Relaxed structures: P63/mmc MoSe2(0001) on I41/a BaAu2O4(110)

10 cells of MoSe2(0001) on 2 of BaAu2O4(110), with [11-20] along [1-11]; the film is strained by +3.6% and −5.0% in the plane and +0.9% along its normal. The learned potential PET-MAD placed the film on the substrate, for up to three pairs of terminations. DFT then relaxed up to 6 Å on each side of the interface, with the rest of the substrate held and the rest of the film rigid, and the same atoms of each slab alone.

The interface (32 Au, 16 Ba, 40 Mo, 64 O and 80 Se atoms), relaxed in r2SCAN+rVV10:
232
Lattice="6.8618 0 0 -1.6889 13.6192 0 0 0 57.6" pbc="T T F"
Au 3.119 5.536 7.166
Au 2.274 12.346 7.166
O 4.767 0.606 7.268
O 3.922 7.416 7.268
O 3.661 3.666 7.398
O 2.817 10.476 7.398
Ba 6.115 3.21 7.796
Ba 5.271 10.02 7.796
O 1.512 4.972 8.272
O 0.668 11.781 8.272
O 5.948 5.922 8.448
O 5.104 12.731 8.448
Au 0.81 6.715 9.024
Au -0.035 13.524 9.024
Au 4.301 6.786 9.173
Au 3.457 13.595 9.173
O 0.833 1.652 9.578
O -0.011 8.461 9.578
O 3.366 0.697 9.796
O 2.521 7.507 9.796
Ba 2.927 3.365 10.048
Ba 2.083 10.174 10.048
O 5.728 3.297 10.516
O 4.883 10.106 10.516
O 4.402 5.716 10.88
O 3.558 12.525 10.88
Au 6.641 1.679 11.295
Au 6.224 5.074 11.339
Au 5.796 8.489 11.295
Au 5.38 11.884 11.339
O 1.195 4.465 11.874
O 0.35 11.274 11.874
O 0.711 0.069 12.068
O -0.133 6.878 12.068
Ba 3.431 0 12.44
Ba 2.586 6.81 12.44
O 3.007 2.678 12.825
O 2.162 9.487 12.825
O 5.55 1.673 12.986
O 4.706 8.483 12.986
Au 1.293 3.405 13.576
Au 4.724 3.405 13.576
Au 0.449 10.214 13.576
Au 3.88 10.214 13.576
O 3.898 5.136 14.165
O 3.054 11.946 14.165
O -0.42 4.132 14.326
O -1.265 10.942 14.326
Ba 0 0 14.712
Ba -0.844 6.81 14.712
O 1.865 6.718 15.097
O 1.02 13.528 15.097
O 1.4 2.309 15.258
O 0.555 9.119 15.258
Au 3.22 1.702 15.848
Au 2.798 5.107 15.848
Au 2.375 8.512 15.848
Au 1.953 11.917 15.848
O 5.04 1.096 16.437
O 4.195 7.905 16.437
O 3.73 3.496 16.598
O 2.886 10.306 16.598
Ba -0.422 3.405 16.984
Ba -1.267 10.214 16.984
O 6.015 6.082 17.369
O 5.171 12.892 17.369
O 1.697 5.078 17.53
O 0.853 11.888 17.53
Au 1.715 0 18.119
Au 5.146 0 18.119
Au 0.871 6.81 18.119
Au 4.302 6.81 18.119
O 0.889 1.732 18.709
O 0.045 8.541 18.709
O 3.433 0.727 18.87
O 2.588 7.537 18.87
Ba 3.016 3.382 19.263
Ba 2.159 10.221 19.292
O 5.729 3.313 19.623
O 4.881 10.13 19.64
O 4.412 5.692 19.77
O 3.573 12.523 19.79
Au 6.639 1.706 20.394
Au -0.632 5.112 20.352
Au 5.798 8.52 20.395
Au 5.38 11.916 20.399
O 1.193 4.521 20.921
O 0.326 11.303 21.027
O -0.161 6.898 21.143
O 0.689 0.091 21.165
Ba 2.606 6.804 21.476
Ba 1.741 13.608 21.588
O 2.943 2.687 21.989
O 2.144 9.501 22.035
O 5.532 1.708 22.076
O 4.707 8.513 22.087
Au 1.223 3.492 22.619
Au 4.669 3.469 22.635
Au 0.439 10.261 22.738
Au 3.874 10.274 22.682
O 3.885 5.166 23.172
O 3.082 11.988 23.158
O -0.484 4.274 23.259
O -1.278 11.03 23.385
Ba 5.872 6.764 23.684
Ba 5.075 13.559 23.695
O 1.707 6.559 23.894
O 2.733 0.165 24.187
O 1.065 2.46 24.28
O 0.431 9.296 24.45
Au 2.014 8.094 24.952
Au 2.708 1.83 25.126
Se 2.337 3.583 27.126
Se 5.746 3.608 27.133
Se 0.587 6.324 27.149
Se 4.036 6.349 27.126
Se -1.104 9.059 27.13
Se 0.614 11.789 27.121
Se 4.056 11.785 27.141
Se 0.574 0.866 27.179
Se 4.029 0.89 27.168
Se 2.352 9.082 27.185
Mo 2.302 0.006 28.814
Mo 5.745 -0.001 28.836
Mo 0.598 2.735 28.8
Mo 4.046 2.739 28.824
Mo 2.325 5.463 28.785
Mo 5.742 5.45 28.812
Mo 0.599 8.183 28.802
Mo 4.065 8.182 28.815
Mo -1.093 10.903 28.802
Mo 2.33 10.942 28.813
Se 0.598 0.89 30.48
Se 4.023 0.882 30.481
Se 2.317 3.618 30.458
Se 5.758 3.611 30.481
Se 0.611 6.329 30.459
Se 4.027 6.329 30.468
Se -1.094 9.057 30.477
Se 2.327 9.064 30.456
Se 0.61 11.78 30.476
Se 4.059 11.77 30.484
Se 2.31 0.056 33.762
Se 5.741 0.056 33.762
Se 0.6 2.78 33.762
Se 4.031 2.78 33.762
Se 2.321 5.504 33.762
Se 5.752 5.504 33.762
Se 0.611 8.228 33.762
Se 4.042 8.228 33.762
Se -1.099 10.952 33.762
Se 2.332 10.952 33.762
Mo 0.596 0.933 35.43
Mo 4.027 0.933 35.43
Mo 2.317 3.656 35.43
Mo 5.747 3.656 35.43
Mo 0.606 6.38 35.43
Mo 4.037 6.38 35.43
Mo -1.104 9.104 35.43
Mo 2.327 9.104 35.43
Mo 0.617 11.828 35.43
Mo 4.048 11.828 35.43
Se 2.31 0.056 37.096
Se 5.741 0.056 37.096
Se 0.6 2.78 37.096
Se 4.031 2.78 37.096
Se 2.321 5.504 37.096
Se 5.752 5.504 37.096
Se 0.611 8.228 37.096
Se 4.042 8.228 37.096
Se -1.099 10.952 37.096
Se 2.332 10.952 37.096
Se 0.596 0.944 40.398
Se 4.027 0.944 40.398
Se 2.317 3.668 40.398
Se 5.748 3.668 40.398
Se 0.607 6.391 40.398
Se 4.037 6.391 40.398
Se -1.104 9.115 40.398
Se 2.327 9.115 40.398
Se 0.617 11.839 40.398
Se 4.048 11.839 40.398
Mo 2.31 0.068 42.064
Mo 5.741 0.068 42.064
Mo 0.6 2.792 42.064
Mo 4.031 2.792 42.064
Mo 2.321 5.515 42.064
Mo 5.751 5.515 42.064
Mo 0.61 8.239 42.064
Mo 4.041 8.239 42.064
Mo -1.1 10.963 42.064
Mo 2.331 10.963 42.064
Se 0.596 0.943 43.731
Se 4.027 0.943 43.731
Se 2.316 3.667 43.731
Se 5.747 3.667 43.731
Se 0.606 6.391 43.731
Se 4.037 6.391 43.731
Se -1.104 9.115 43.731
Se 2.327 9.115 43.731
Se 0.617 11.839 43.731
Se 4.048 11.839 43.731
Se 2.318 0.049 47.048
Se 5.748 0.049 47.048
Se 0.607 2.773 47.048
Se 4.038 2.773 47.048
Se 2.328 5.497 47.048
Se 5.759 5.497 47.048
Se 0.618 8.22 47.048
Se 4.049 8.22 47.048
Se -1.092 10.944 47.048
Se 2.339 10.944 47.048
Mo 0.604 0.923 48.706
Mo 4.035 0.923 48.706
Mo 2.325 3.647 48.706
Mo 5.756 3.647 48.706
Mo 0.615 6.371 48.706
Mo 4.046 6.371 48.706
Mo -1.095 9.095 48.706
Mo 2.336 9.095 48.706
Mo 0.625 11.819 48.706
Mo 4.056 11.819 48.706
Se 2.321 0.05 50.368
Se 5.751 0.05 50.368
Se 0.611 2.773 50.368
Se 4.041 2.773 50.368
Se 2.331 5.497 50.368
Se 5.762 5.497 50.368
Se 0.621 8.221 50.368
Se 4.052 8.221 50.368
Se -1.089 10.945 50.368
Se 2.342 10.945 50.368

The strained slab of P63/mmc MoSe2(0001) alone (40 Mo and 80 Se atoms), relaxed in r2SCAN+rVV10:
120
Lattice="6.8618 0 0 -1.6889 13.6192 0 0 0 38.4" pbc="T T F"
Se 0.58 0.852 7.599
Se 4.011 0.852 7.599
Se 2.3 3.577 7.598
Se 5.731 3.577 7.598
Se 0.59 6.3 7.598
Se 4.021 6.3 7.598
Se 2.311 9.023 7.598
Se 5.742 9.023 7.598
Se 0.601 11.747 7.598
Se 4.032 11.747 7.598
Mo 0.584 2.702 9.26
Mo 4.015 2.702 9.26
Mo 2.304 5.426 9.26
Mo 5.735 5.426 9.26
Mo 0.594 8.15 9.26
Mo 4.025 8.15 9.26
Mo -1.116 10.873 9.26
Mo 2.315 10.873 9.26
Mo 0.605 13.597 9.26
Mo 4.036 13.597 9.26
Se 0.58 0.852 10.922
Se 4.011 0.852 10.922
Se 2.3 3.576 10.922
Se 5.731 3.576 10.922
Se 0.59 6.299 10.923
Se 4.021 6.299 10.923
Se 2.311 9.023 10.923
Se 5.742 9.023 10.923
Se 0.601 11.746 10.922
Se 4.032 11.746 10.922
Se 0.587 2.674 14.222
Se 4.017 2.674 14.222
Se 2.307 5.397 14.222
Se 5.738 5.397 14.222
Se 0.597 8.121 14.222
Se 4.028 8.121 14.222
Se -1.113 10.845 14.222
Se 2.318 10.845 14.222
Se 0.608 13.569 14.222
Se 4.039 13.569 14.222
Mo 0.582 0.826 15.89
Mo 4.013 0.826 15.89
Mo 2.303 3.55 15.89
Mo 5.734 3.55 15.89
Mo 0.593 6.274 15.89
Mo 4.024 6.274 15.89
Mo 2.313 8.998 15.89
Mo 5.744 8.998 15.89
Mo 0.603 11.722 15.89
Mo 4.034 11.722 15.89
Se 0.586 2.674 17.557
Se 4.017 2.674 17.557
Se 2.307 5.398 17.557
Se 5.738 5.398 17.557
Se 0.597 8.121 17.557
Se 4.028 8.121 17.557
Se -1.113 10.845 17.557
Se 2.318 10.845 17.557
Se 0.608 13.569 17.557
Se 4.039 13.569 17.557
Se 0.582 0.837 20.858
Se 4.013 0.837 20.858
Se 2.303 3.561 20.858
Se 5.734 3.561 20.858
Se 0.593 6.285 20.858
Se 4.024 6.285 20.858
Se -1.117 9.009 20.858
Se 2.313 9.009 20.858
Se 0.603 11.732 20.858
Se 4.034 11.732 20.858
Mo 0.586 2.685 22.524
Mo 4.017 2.685 22.524
Mo 2.307 5.409 22.524
Mo 5.738 5.409 22.524
Mo 0.597 8.133 22.524
Mo 4.027 8.133 22.524
Mo -1.113 10.857 22.524
Mo 2.317 10.857 22.524
Mo 0.607 13.58 22.524
Mo 4.038 13.58 22.524
Se 0.582 0.837 24.191
Se 4.013 0.837 24.191
Se 2.303 3.561 24.191
Se 5.734 3.561 24.191
Se 0.593 6.285 24.191
Se 4.023 6.285 24.191
Se -1.118 9.008 24.191
Se 2.313 9.008 24.191
Se 0.603 11.732 24.191
Se 4.034 11.732 24.191
Se 0.594 2.666 27.509
Se 4.025 2.666 27.509
Se 2.314 5.39 27.509
Se 5.745 5.39 27.509
Se 0.604 8.114 27.509
Se 4.035 8.114 27.509
Se -1.106 10.838 27.509
Se 2.325 10.838 27.509
Se 0.615 13.562 27.509
Se 4.046 13.562 27.509
Mo 0.59 0.817 29.166
Mo 4.021 0.817 29.166
Mo 2.311 3.54 29.166
Mo 5.742 3.54 29.166
Mo 0.601 6.264 29.166
Mo 4.032 6.264 29.166
Mo -1.109 8.988 29.166
Mo 2.322 8.988 29.166
Mo 0.612 11.712 29.166
Mo 4.042 11.712 29.166
Se 0.597 2.667 30.828
Se 4.028 2.667 30.828
Se 2.317 5.391 30.828
Se 5.748 5.391 30.828
Se 0.607 8.114 30.828
Se 4.038 8.114 30.828
Se -1.103 10.838 30.828
Se 2.328 10.838 30.828
Se 0.618 13.562 30.828
Se 4.049 13.562 30.828
